Relaxed structures from a DFT study of the recoil ejection of Cl from the surface of Si0.5Ge0.5(100)-(2×1), with one H on each dimer atom, then modified (added HCl: 4.9 per nm²)

They can include metastable forms, forms that only their symmetry keeps from distorting, and reference structures, such as a clean host or a free molecule. Many lattices were held, and may come from another functional. Learned potentials proposed many of the starting structures, and made any amorphous part.

A slab (6 Cl, 28 Ge, 30 H and 28 Si atoms), relaxed in r2SCAN with the first 32 atoms held:
92
Lattice="11.0667 0 0 0 11.0667 0 0 0 26.6" pbc="T T F"
H 3.598 0.842 2.015
H 9.121 0.841 2.006
H 4.704 1.916 2.02
H 10.257 1.954 2.036
H 0.807 3.582 2.037
H 6.372 3.599 2.016
H 1.93 4.685 2.029
H 7.483 4.721 2.046
H 9.133 6.326 2.044
H 3.584 6.371 2
H 4.724 7.489 2.036
H 10.237 7.505 2.044
H 0.831 9.102 2.049
H 6.342 9.119 2.042
H 1.928 10.234 2.016
H 7.467 10.225 2.018
Ge 2.767 0 2.959
Ge 8.3 0 2.959
Si 0 2.767 2.959
Ge 5.533 2.767 2.959
Ge 2.767 5.533 2.959
Si 8.3 5.533 2.959
Si 0 8.3 2.959
Si 5.533 8.3 2.959
Si 1.383 1.383 4.343
Ge 6.917 1.383 4.343
Si 4.15 4.15 4.343
Ge 9.683 4.15 4.343
Si 1.383 6.917 4.343
Si 6.917 6.917 4.343
Ge 4.15 9.683 4.343
Ge 9.683 9.683 4.343
Si 2.748 2.786 5.67
Si 0.032 5.539 5.674
Ge 5.542 5.517 5.718
Si 8.285 8.279 5.681
Si 5.546 11.053 5.692
Ge 0.012 0.031 5.759
Ge 8.301 2.77 5.821
Ge 2.717 8.308 5.779
Ge 4.137 1.352 7.029
Si 1.367 4.159 7.018
Ge 9.679 6.892 7.046
Ge 6.929 9.679 7.079
Si 9.748 1.413 7.179
Si 6.882 4.174 7.166
Ge 4.149 6.887 7.173
Si 1.377 9.743 7.172
Si 8.299 5.524 8.446
Si 2.787 0.016 8.508
Ge 8.358 0.006 8.522
Ge 5.498 2.732 8.519
Si 0.117 2.782 8.451
Ge 0.009 8.286 8.488
Si 5.549 8.31 8.479
Ge 2.724 5.425 8.551
Si 1.863 1.823 9.766
Ge 9.718 4.119 9.786
Si 6.93 6.913 9.755
Si 4.184 9.692 9.802
Ge 6.897 1.338 9.946
Ge 3.631 3.568 9.91
Ge 1.403 6.907 9.939
Si 9.675 9.613 9.861
H 6.032 6.053 10.563
H 10.562 10.392 10.757
Ge 8.011 8.508 11.148
Si 5.215 0.193 11.17
Ge 8.157 2.96 11.22
Ge 10.79 5.738 11.209
Ge 2.843 8.354 11.237
H 4.137 1.211 11.284
H 6.926 9.61 11.298
H 9.679 6.794 11.381
H 7.202 4.096 11.625
H 10.759 0.856 11.946
Si 0.931 1.655 11.922
H 5.154 5.399 12.13
H 3.77 7.521 12.141
H 1.968 9.244 12.133
Si 4.254 4.237 12.175
H 0.585 3.035 12.315
H 8.796 2.398 12.5
H 5.555 10.822 12.543
H 0.042 5.234 12.615
Cl 5.214 2.85 13.348
Cl 2.635 4.844 13.272
Cl 2.148 0.894 13.393
Si 8.508 8.031 13.42
Cl 8.06 6.104 13.934
Cl 10.469 8.4 13.866
Cl 7.375 9.258 14.598
